Relaxed crystal structures

K2Co2O5 (Aea2), relaxed in r2SCAN+U:
{"group": "Aea2", "cell": {"a": 10.281, "b": 11.829, "c": 5.5}, "sites": [["K", "8b", 0.1262, 0.2101, 0], ["Co", "8b", 0.1567, 0.4346, 0.49], ["O", "4a", 0, 0, 0.0181], ["O", "8b", 0.1347, 0.2902, 0.4948], ["O", "8b", 0.2351, 0.4835, 0.2207]]}
